Relaxed structures: C2/m CuAl(001) on Pnnm CuSe2(010)

3 cells of CuAl(001) on 4 of CuSe2(010), with [1-10] along [101]; the film is strained by +4.3% and −1.3% in the plane and −0.8% along its normal. The learned potential PET-MAD placed the film on the substrate, for up to three pairs of terminations. DFT then relaxed up to 6 Å on each side of the interface, with the rest of the substrate held and the rest of the film rigid, and the same atoms of each slab alone.

The interface (45 Al, 61 Cu and 32 Se atoms), relaxed in r2SCAN+rVV10:
138
Lattice="3.7371 5.006 0 -11.2114 5.006 0 0 0 43.2" pbc="T T F"
Se -7.483 3.913 7.441
Se -3.746 3.913 7.441
Se -0.009 3.913 7.441
Se -7.483 8.919 7.441
Cu -5.614 2.552 8.353
Cu -1.877 2.552 8.353
Cu 1.86 2.552 8.353
Cu -5.614 7.558 8.353
Se -0.006 0.889 8.714
Se -7.48 5.895 8.714
Se -3.743 5.895 8.714
Se -0.006 5.895 8.714
Se -5.611 3.469 10.633
Se -1.874 3.469 10.633
Se 1.863 3.469 10.633
Se -5.611 8.475 10.633
Cu -0.006 0.02 11.265
Cu -7.481 5.026 11.265
Cu -3.744 5.026 11.265
Cu -0.006 5.026 11.265
Se -1.872 1.563 11.995
Se -9.347 6.569 11.995
Se -5.609 6.569 11.995
Se -1.872 6.569 11.995
Se -7.502 4.108 13.644
Se -7.558 9.133 13.667
Se -3.672 4.058 13.793
Se 0.031 4.031 13.902
Cu -1.865 2.463 14.274
Cu -9.317 7.465 14.255
Cu -5.653 7.544 14.281
Cu -5.588 2.559 14.384
Se -0.017 1.035 15.092
Se -7.51 5.997 15.097
Se -3.659 6.014 15.149
Se 0.09 5.991 15.235
Se -5.942 8.236 16.581
Se -5.502 3.491 16.846
Cu -7.679 4.399 16.883
Cu 3.446 4.703 17.037
Cu -3.63 4.888 17.249
Cu 0.62 4.865 17.288
Se -1.54 4.065 18.067
Se 2.043 3.192 18.2
Se -1.546 1.503 18.254
Se -1.697 7.109 18.863
Se -5.019 6.161 19.049
Se -8.473 4.717 19.226
Al 2.307 3.907 20.483
Al -3.557 7.477 20.481
Al -1.483 3.984 20.559
Cu -1.429 1.435 20.656
Al -3.795 2.386 20.718
Al -6.637 5.533 20.671
Cu -3.929 4.852 20.825
Al -10.291 5.586 20.813
Cu -6.43 8.094 20.802
Cu 0.476 5.235 21.848
Cu 0.383 2.711 21.876
Cu -2.044 6.004 21.939
Cu -8.261 6.933 21.989
Cu -5.698 3.627 22.079
Cu -8.341 4.272 22.058
Al -1.369 1.52 23.158
Al -3.771 4.825 23.264
Al -6.353 8.189 23.266
Al 1.897 3.746 23.409
Al -6.762 5.422 23.43
Al -4.295 2.013 23.465
Al -0.939 4.245 23.631
Al -3.49 7.543 23.614
Al -9.736 5.95 23.655
Cu -2.697 3.099 24.865
Cu -5.349 3.849 24.906
Cu 3.49 4.771 24.87
Cu 0.913 5.532 24.932
Cu -5.207 6.432 24.914
Cu -7.856 7.192 24.906
Al -0.881 1.831 26.179
Al 1.514 3.453 26.241
Cu -0.927 4.311 26.209
Al -7.206 5.121 26.241
Al -3.373 5.168 26.179
Cu -9.647 5.98 26.209
Al -0.977 6.79 26.241
Cu -3.418 7.648 26.209
Al -5.864 8.506 26.179
Cu -2.751 3.09 27.481
Cu -5.367 3.838 27.537
Cu 3.477 4.759 27.481
Cu 0.861 5.506 27.537
Cu -5.243 6.427 27.481
Cu -7.859 7.175 27.537
Al -0.886 4.358 28.784
Al -9.606 6.027 28.784
Al -3.377 7.695 28.784
Al -1.313 1.552 28.992
Al -3.805 4.889 28.992
Al -6.296 8.227 28.992
Al -4.228 2.082 29.197
Al 2 3.75 29.197
Al -6.72 5.419 29.197
Cu 0.253 2.602 30.445
Cu -8.467 4.271 30.445
Cu -2.238 5.94 30.445
Cu -2.363 3.351 30.5
Cu -11.083 5.02 30.5
Cu -4.854 6.688 30.5
Al -1.755 1.271 31.806
Cu -4.189 2.143 31.764
Al -6.622 3.008 31.76
Cu 2.04 3.811 31.764
Al -4.247 4.608 31.806
Al -0.393 4.676 31.76
Cu -6.68 5.48 31.764
Al -9.113 6.345 31.76
Al -6.738 7.946 31.806
Cu 0.242 2.601 33.022
Cu -2.361 3.376 32.989
Cu -8.478 4.269 33.022
Cu -11.081 5.045 32.989
Cu -2.25 5.938 33.022
Cu -4.853 6.714 32.989
Al -4.034 2.201 34.342
Al 2.194 3.869 34.342
Al -6.526 5.538 34.342
Al -1.253 1.572 34.717
Al -1.039 4.257 34.727
Al -3.744 4.909 34.717
Al -9.759 5.926 34.727
Al -3.531 7.594 34.727
Al -6.236 8.246 34.717
Cu 0.607 2.862 35.809
Cu -5.526 3.733 35.755
Cu -8.113 4.53 35.809
Cu 0.702 5.402 35.755
Cu -1.885 6.199 35.809
Cu -8.018 7.07 35.755

The strained slab of C2/m CuAl(001) alone (45 Al and 45 Cu atoms), relaxed in r2SCAN+rVV10:
90
Lattice="3.7371 5.006 0 -11.2114 5.006 0 0 0 28.8" pbc="T T F"
Cu -1.44 1.453 6.858
Al -3.831 2.343 6.851
Al 2.397 4.011 6.851
Cu -3.932 4.79 6.859
Al -6.323 5.681 6.851
Cu -6.423 8.128 6.858
Al -1.567 3.891 7.027
Al -10.287 5.56 7.028
Al -4.059 7.229 7.028
Cu 0.404 2.708 8.005
Cu -5.762 3.57 7.959
Cu -8.316 4.377 8.005
Cu 0.467 5.239 7.961
Cu -2.088 6.045 8.005
Cu -8.252 6.908 7.963
Al -1.339 1.53 9.332
Al -3.831 4.867 9.331
Al -6.322 8.205 9.332
Al -4.289 2.071 9.551
Al 1.94 3.74 9.552
Al -6.779 5.408 9.551
Al -0.944 4.285 9.793
Al -9.664 5.954 9.794
Al -3.435 7.622 9.793
Cu -2.709 3.123 11.023
Cu -5.315 3.89 11.049
Cu 3.519 4.792 11.024
Cu 0.913 5.559 11.049
Cu -5.2 6.461 11.023
Cu -7.807 7.227 11.048
Al -0.868 1.862 12.303
Cu -0.914 4.342 12.333
Al -3.36 5.199 12.303
Cu -9.634 6.011 12.333
Cu -3.405 7.679 12.333
Al -5.851 8.537 12.303
Al 1.527 3.484 12.364
Al -7.193 5.152 12.364
Al -0.965 6.821 12.364
Cu -2.738 3.121 13.605
Cu 3.49 4.79 13.605
Cu -5.23 6.458 13.605
Cu -5.354 3.869 13.661
Cu 0.874 5.537 13.661
Cu -7.846 7.206 13.661
Al -0.873 4.389 14.908
Al -9.593 6.058 14.908
Al -3.364 7.726 14.908
Al -1.3 1.583 15.116
Al -3.792 4.92 15.116
Al -6.283 8.258 15.116
Al -4.215 2.112 15.321
Al 2.013 3.781 15.321
Al -6.707 5.45 15.321
Cu 0.266 2.633 16.568
Cu -2.35 3.382 16.623
Cu -8.454 4.302 16.568
Cu -11.07 5.051 16.623
Cu -2.225 5.971 16.568
Cu -4.841 6.719 16.623
Al -1.742 1.302 17.93
Cu -4.176 2.174 17.887
Al -6.609 3.038 17.883
Cu 2.053 3.842 17.887
Al -4.234 4.639 17.93
Al -0.38 4.707 17.883
Cu -6.668 5.511 17.887
Al -9.1 6.376 17.883
Al -6.725 7.976 17.93
Cu 0.255 2.632 19.145
Cu -2.349 3.407 19.113
Cu -8.465 4.3 19.145
Cu -11.068 5.076 19.113
Cu -2.237 5.969 19.145
Cu -4.84 6.744 19.113
Al -4.021 2.232 20.465
Al 2.207 3.9 20.465
Al -6.513 5.569 20.465
Al -1.24 1.603 20.84
Al -3.732 4.94 20.84
Al -6.223 8.277 20.84
Al -1.026 4.288 20.851
Al -9.746 5.956 20.851
Al -3.518 7.625 20.851
Cu 0.62 2.893 21.932
Cu -5.513 3.764 21.878
Cu -8.1 4.561 21.932
Cu 0.715 5.432 21.878
Cu -1.872 6.23 21.932
Cu -8.005 7.101 21.878

The interface (45 Al, 61 Cu and 32 Se atoms), relaxed in r2SCAN+rVV10:
138
Lattice="3.7371 5.006 0 -11.2114 5.006 0 0 0 40.96" pbc="T T F"
Se -7.483 3.913 6.581
Se -3.746 3.913 6.581
Se -0.009 3.913 6.581
Se -7.483 8.919 6.581
Cu -5.614 2.552 7.493
Cu -1.877 2.552 7.493
Cu 1.86 2.552 7.493
Cu -5.614 7.558 7.493
Se -0.006 0.889 7.855
Se -7.48 5.895 7.855
Se -3.743 5.895 7.855
Se -0.006 5.895 7.855
Se -5.611 3.469 9.774
Se -1.874 3.469 9.774
Se 1.863 3.469 9.774
Se -5.611 8.475 9.774
Cu -0.006 0.02 10.406
Cu -7.481 5.026 10.406
Cu -3.744 5.026 10.406
Cu -0.006 5.026 10.406
Se -1.872 1.563 11.136
Se -9.347 6.569 11.136
Se -5.609 6.569 11.136
Se -1.872 6.569 11.136
Se -3.79 4.073 12.825
Se -0.068 4.083 12.809
Se -7.484 4.074 12.911
Se -7.411 9.056 12.88
Cu -5.585 7.447 13.393
Cu -1.902 2.525 13.5
Cu 1.86 2.601 13.513
Cu -1.9 7.514 13.515
Se 0.03 0.976 14.238
Se -0.022 5.961 14.249
Se -7.43 6.005 14.303
Se -3.768 5.967 14.256
Se 1.829 3.623 15.85
Se -5.98 3.359 15.921
Se -2.057 3.279 15.952
Cu -3.941 4.614 16.225
Cu -0.182 4.744 16.409
Cu -0.122 0.129 16.489
Cu -7.349 5.122 16.609
Se -9.239 6.455 17.147
Se -1.449 6.504 17.495
Se -1.457 1.801 17.901
Se -4.848 5.824 18.046
Se -6.71 8.601 18.108
Cu -0.128 3.38 19.076
Cu -6.402 4.364 19.083
Cu 0.263 5.884 19.057
Cu -8.866 5.009 19.217
Cu -8.721 7.627 19.19
Cu -2.913 6.698 19.304
Al -2.029 2.144 20.491
Al -1.518 4.923 20.48
Al -4.662 5.38 20.511
Al -7.079 8.803 20.545
Al 0.892 1.62 20.624
Al -4.851 2.66 20.713
Al -4.086 8.308 20.651
Al 1.348 4.363 20.761
Al -7.428 6.066 20.863
Cu -3.155 3.889 22.005
Cu -2.987 6.456 22.013
Cu -0.677 0.54 22.068
Cu -0.524 3.144 22.121
Cu -9.259 4.799 22.138
Cu -5.666 7.209 22.069
Al -2.496 1.835 23.393
Al 1.321 1.872 23.424
Cu -4.944 2.678 23.369
Al -7.385 3.516 23.422
Cu 1.277 4.355 23.373
Al -4.966 5.161 23.394
Al -1.18 5.205 23.375
Cu -7.439 6.008 23.422
Al -7.49 8.486 23.422
Cu -0.626 0.559 24.667
Cu -0.502 3.148 24.722
Cu -3.118 3.896 24.667
Cu -9.222 4.817 24.722
Cu -2.993 6.486 24.722
Cu -5.609 7.233 24.667
Al -4.984 2.628 25.97
Al 1.245 4.297 25.97
Al -7.475 5.965 25.97
Al -2.065 2.097 26.178
Al -4.556 5.434 26.178
Al -7.047 8.771 26.178
Al 0.85 1.567 26.382
Al -1.641 4.905 26.382
Al -4.132 8.242 26.382
Cu -6.123 4.384 27.63
Cu 0.106 6.052 27.63
Cu -8.614 7.721 27.63
Cu -3.506 3.635 27.685
Cu 2.722 5.304 27.685
Cu -5.998 6.973 27.685
Al 0.762 4.001 28.928
Al -7.957 5.669 28.928
Al -1.729 7.338 28.928
Cu 0.808 1.521 28.958
Al -1.633 2.379 28.989
Cu -1.683 4.858 28.958
Al -4.124 5.716 28.989
Cu -4.175 8.195 28.958
Al -6.615 9.054 28.989
Cu -6.088 4.413 30.236
Cu 0.141 6.082 30.236
Cu -8.579 7.751 30.236
Cu -3.478 3.637 30.257
Cu 2.75 5.306 30.257
Cu -5.97 6.974 30.257
Al 0.783 1.466 31.469
Al -1.708 4.804 31.469
Al -4.199 8.141 31.469
Al -5.064 2.584 31.707
Al 1.165 4.252 31.707
Al -7.555 5.921 31.707
Al -2.114 2.052 31.942
Al -4.605 5.389 31.942
Al -7.096 8.727 31.942
Cu -0.35 3.227 33.264
Cu -6.531 4.08 33.287
Cu -9.07 4.895 33.264
Cu -0.303 5.749 33.287
Cu -2.841 6.564 33.264
Cu -9.023 7.417 33.287
Al 0.173 1.069 34.252
Al -2.319 4.407 34.252
Al -4.81 7.744 34.252
Cu -2.196 1.964 34.41
Al -4.594 2.855 34.423
Al 1.635 4.524 34.423
Cu -4.687 5.301 34.41
Al -7.085 6.193 34.423
Cu -7.178 8.639 34.41

The strained slab of C2/m CuAl(001) alone (45 Al and 45 Cu atoms), relaxed in r2SCAN+rVV10:
90
Lattice="3.7371 5.006 0 -11.2114 5.006 0 0 0 28.8" pbc="T T F"
Cu -0.169 3.394 6.865
Cu -6.319 4.23 6.9
Cu -8.889 5.062 6.867
Cu -0.089 5.9 6.898
Cu -2.66 6.729 6.864
Cu -8.81 7.568 6.9
Al 0.63 1.418 7.9
Al -2.035 2.092 7.929
Al -1.857 4.758 7.905
Al -4.525 5.426 7.929
Al -4.353 8.091 7.899
Al -7.018 8.765 7.929
Al -4.782 2.726 8.274
Al 1.448 4.397 8.274
Al -7.271 6.064 8.274
Cu -0.531 3.127 9.63
Cu -9.251 4.795 9.63
Cu -3.023 6.463 9.631
Cu -0.65 0.543 9.669
Cu -3.142 3.879 9.669
Cu -5.632 7.217 9.67
Al -2.515 1.797 10.865
Al 1.308 1.853 10.871
Cu -4.966 2.659 10.895
Al -7.412 3.521 10.871
Cu 1.263 4.328 10.894
Al -5.006 5.134 10.865
Al -1.183 5.19 10.872
Cu -7.457 5.997 10.894
Al -7.498 8.472 10.865
Cu -0.644 0.54 12.177
Cu -0.52 3.13 12.233
Cu -3.136 3.877 12.177
Cu -9.24 4.798 12.233
Cu -3.012 6.467 12.233
Cu -5.627 7.214 12.177
Al -5.002 2.609 13.481
Al 1.227 4.278 13.481
Al -7.493 5.947 13.481
Al -2.083 2.078 13.688
Al -4.574 5.415 13.688
Al -7.065 8.752 13.688
Al 0.832 1.548 13.893
Al -1.659 4.886 13.893
Al -4.151 8.223 13.893
Cu -6.141 4.365 15.141
Cu 0.088 6.033 15.141
Cu -8.632 7.702 15.141
Cu -3.524 3.616 15.196
Cu 2.704 5.285 15.196
Cu -6.016 6.954 15.196
Al 0.744 3.982 16.439
Al -7.976 5.651 16.439
Al -1.747 7.319 16.439
Cu 0.79 1.502 16.469
Al -1.651 2.36 16.5
Cu -1.701 4.839 16.469
Al -4.142 5.697 16.5
Cu -4.193 8.177 16.469
Al -6.634 9.035 16.5
Cu -6.106 4.394 17.746
Cu 0.123 6.063 17.746
Cu -8.597 7.732 17.746
Cu -3.497 3.618 17.768
Cu 2.732 5.287 17.768
Cu -5.988 6.955 17.768
Al 0.765 1.448 18.979
Al -1.726 4.785 18.979
Al -4.217 8.122 18.979
Al -5.082 2.565 19.218
Al 1.147 4.233 19.218
Al -7.573 5.902 19.218
Al -2.132 2.033 19.453
Al -4.623 5.37 19.453
Al -7.114 8.708 19.453
Cu -0.368 3.208 20.775
Cu -6.549 4.061 20.798
Cu -9.088 4.876 20.775
Cu -0.321 5.73 20.798
Cu -2.859 6.545 20.775
Cu -9.041 7.399 20.798
Al 0.155 1.05 21.763
Al -2.337 4.388 21.763
Al -4.828 7.725 21.763
Cu -2.214 1.945 21.921
Al -4.612 2.836 21.934
Al 1.616 4.505 21.934
Cu -4.705 5.282 21.921
Al -7.104 6.174 21.934
Cu -7.196 8.62 21.921

The interface (45 Al, 61 Cu and 32 Se atoms), relaxed in r2SCAN+rVV10:
138
Lattice="3.7371 5.006 0 -11.2114 5.006 0 0 0 40.96" pbc="T T F"
Se -7.483 3.913 6.63
Se -3.746 3.913 6.63
Se -0.009 3.913 6.63
Se -7.483 8.919 6.63
Cu -5.614 2.552 7.542
Cu -1.877 2.552 7.542
Cu 1.86 2.552 7.542
Cu -5.614 7.558 7.542
Se -0.006 0.889 7.904
Se -7.48 5.895 7.904
Se -3.743 5.895 7.904
Se -0.006 5.895 7.904
Se -5.611 3.469 9.823
Se -1.874 3.469 9.823
Se 1.863 3.469 9.823
Se -5.611 8.475 9.823
Cu -0.006 0.02 10.454
Cu -7.481 5.026 10.454
Cu -3.744 5.026 10.454
Cu -0.006 5.026 10.454
Se -1.872 1.563 11.185
Se -9.347 6.569 11.185
Se -5.609 6.569 11.185
Se -1.872 6.569 11.185
Se -3.702 4.06 12.848
Se -7.533 4.106 12.857
Se 0.037 4.033 12.982
Se -7.499 9.056 12.96
Cu -9.334 7.45 13.461
Cu -5.601 2.541 13.556
Cu -1.877 2.521 13.56
Cu -5.613 7.546 13.616
Se -3.729 5.988 14.212
Se -0.013 0.986 14.322
Se -7.489 5.976 14.291
Se 0.044 5.954 14.343
Se -5.599 3.58 15.835
Se -1.943 3.359 16.048
Se -5.612 8.164 16.105
Cu -3.692 4.948 16.422
Cu -7.245 9.836 16.419
Cu -7.563 4.722 16.525
Cu -0.227 4.974 16.586
Se 1.86 4.003 17.019
Se -9.238 6.3 17.186
Se -1.871 6.621 17.283
Se -5.163 6.135 17.995
Se -1.693 2.114 18.211
Cu -6.825 4.883 19.142
Cu -0.374 6.524 19.133
Cu 2.027 3.203 19.222
Cu -0.464 4.037 19.163
Cu -3.063 7.399 19.219
Cu -9.191 5.726 19.393
Al -4.875 3.652 20.367
Al 1.431 5.305 20.44
Al 0.068 1.917 20.474
Cu -2.441 2.861 20.488
Al -2.35 5.31 20.466
Cu -4.829 6.112 20.486
Al -7.261 7.027 20.47
Al -4.883 8.623 20.457
Cu -7.34 9.46 20.509
Cu 2.037 3.237 21.722
Cu -0.558 3.988 21.748
Cu -0.442 6.599 21.728
Cu -6.662 4.944 21.75
Cu -9.29 5.659 21.824
Cu -3.053 7.349 21.765
Al -2.302 2.843 23.017
Al -4.796 6.191 23.02
Al -7.298 9.513 23.046
Al -5.227 3.4 23.22
Al 0.992 5.06 23.223
Al -7.722 6.74 23.238
Al 0.559 2.253 23.438
Al -8.155 3.917 23.424
Al -1.927 5.596 23.423
Cu -1.178 1.109 24.688
Cu -3.794 1.858 24.743
Cu 2.434 3.526 24.743
Cu -3.67 4.447 24.688
Cu -6.286 5.195 24.743
Cu -6.161 7.784 24.688
Cu 0.611 2.303 26.016
Al -5.668 3.114 26.047
Al -1.835 3.161 25.986
Cu -8.109 3.972 26.016
Al -10.555 4.829 25.986
Al 0.561 4.782 26.047
Cu -1.88 5.641 26.016
Al -8.159 6.451 26.047
Al -4.326 6.498 25.986
Cu -1.213 1.083 27.288
Cu -3.829 1.83 27.344
Cu 2.399 3.499 27.344
Cu -3.705 4.42 27.288
Cu -6.321 5.168 27.344
Cu -6.196 7.757 27.288
Al 0.652 2.351 28.591
Al -8.068 4.019 28.591
Al -1.839 5.688 28.591
Al -2.267 2.882 28.799
Al -4.758 6.219 28.799
Al -7.25 9.557 28.799
Al -5.182 3.411 29.004
Al 1.047 5.08 29.004
Al -7.673 6.749 29.004
Cu -0.83 1.363 30.26
Cu -0.706 3.932 30.254
Cu -3.321 4.7 30.26
Cu -9.426 5.601 30.254
Cu -3.197 7.27 30.254
Cu -5.812 8.038 30.26
Al 1.146 2.668 31.524
Cu -5.131 3.49 31.532
Al -7.574 4.337 31.524
Cu 1.098 5.158 31.532
Al -1.345 6.005 31.524
Cu -7.622 6.827 31.532
Al -2.692 2.633 31.573
Al -5.183 5.97 31.573
Al -7.674 9.307 31.573
Cu -0.839 1.381 32.896
Cu -0.706 3.92 32.865
Cu -3.331 4.719 32.896
Cu -9.426 5.589 32.865
Cu -3.197 7.257 32.865
Cu -5.822 8.056 32.896
Al -5.136 3.483 34.115
Al 1.092 5.152 34.115
Al -7.628 6.82 34.115
Al 0.869 2.461 34.361
Al -2.406 2.848 34.381
Al -7.851 4.13 34.361
Al -1.623 5.798 34.361
Al -4.897 6.186 34.381
Al -7.389 9.523 34.381

The strained slab of C2/m CuAl(001) alone (45 Al and 45 Cu atoms), relaxed in r2SCAN+rVV10:
90
Lattice="3.7371 5.006 0 -11.2114 5.006 0 0 0 28.8" pbc="T T F"
Cu 1.949 3.194 6.846
Cu -6.771 4.863 6.846
Cu -0.542 6.531 6.846
Cu -0.408 4.099 6.855
Cu -9.128 5.768 6.855
Cu -2.899 7.436 6.855
Al -4.762 3.706 7.846
Al 1.467 5.375 7.846
Al -7.253 7.044 7.846
Al 0.095 1.944 7.904
Al -2.396 5.282 7.904
Al -4.888 8.619 7.904
Cu -2.346 2.817 8.008
Cu -4.837 6.154 8.007
Cu -7.328 9.491 8.008
Cu 2.085 3.3 9.337
Cu -0.555 4.023 9.335
Cu -6.636 4.968 9.337
Cu -9.275 5.691 9.335
Cu -0.407 6.637 9.337
Cu -3.046 7.36 9.335
Al -2.283 2.879 10.571
Al -4.774 6.217 10.571
Al -7.265 9.554 10.571
Al -5.189 3.439 10.724
Al 1.04 5.108 10.724
Al -7.68 6.777 10.724
Al 0.557 2.274 10.933
Al -8.163 3.943 10.933
Al -1.934 5.611 10.933
Cu -1.162 1.135 12.217
Cu -3.654 4.472 12.217
Cu -6.145 7.81 12.217
Cu -3.778 1.883 12.272
Cu 2.45 3.552 12.272
Cu -6.27 5.221 12.272
Cu 0.627 2.329 13.546
Al -1.819 3.187 13.516
Cu -8.093 3.998 13.546
Al -10.539 4.855 13.516
Cu -1.864 5.667 13.546
Al -4.31 6.524 13.516
Al -5.652 3.14 13.577
Al 0.577 4.808 13.577
Al -8.143 6.477 13.577
Cu -1.197 1.109 14.818
Cu -3.689 4.446 14.818
Cu -6.18 7.783 14.818
Cu -3.813 1.856 14.874
Cu 2.415 3.525 14.874
Cu -6.305 5.193 14.874
Al 0.668 2.376 16.121
Al -8.052 4.045 16.121
Al -1.823 5.714 16.121
Al -2.251 2.908 16.329
Al -4.742 6.245 16.329
Al -7.234 9.583 16.329
Al -5.166 3.437 16.534
Al 1.063 5.106 16.534
Al -7.657 6.775 16.534
Cu -0.814 1.389 17.789
Cu -0.69 3.958 17.783
Cu -3.305 4.726 17.789
Cu -9.41 5.627 17.783
Cu -3.181 7.296 17.783
Cu -5.796 8.064 17.789
Al -2.675 2.659 19.103
Al 1.162 2.694 19.053
Cu -5.115 3.516 19.061
Al -7.558 4.362 19.053
Cu 1.114 5.184 19.061
Al -5.167 5.996 19.103
Al -1.33 6.031 19.053
Cu -7.606 6.853 19.061
Al -7.658 9.333 19.103
Cu -0.823 1.407 20.425
Cu -0.69 3.946 20.394
Cu -3.315 4.744 20.425
Cu -9.41 5.615 20.394
Cu -3.181 7.283 20.394
Cu -5.806 8.082 20.425
Al -5.12 3.509 21.644
Al 1.108 5.178 21.644
Al -7.612 6.846 21.644
Al 0.885 2.487 21.891
Al -2.39 2.874 21.91
Al -7.835 4.156 21.891
Al -1.607 5.824 21.891
Al -4.881 6.211 21.91
Al -7.373 9.549 21.91
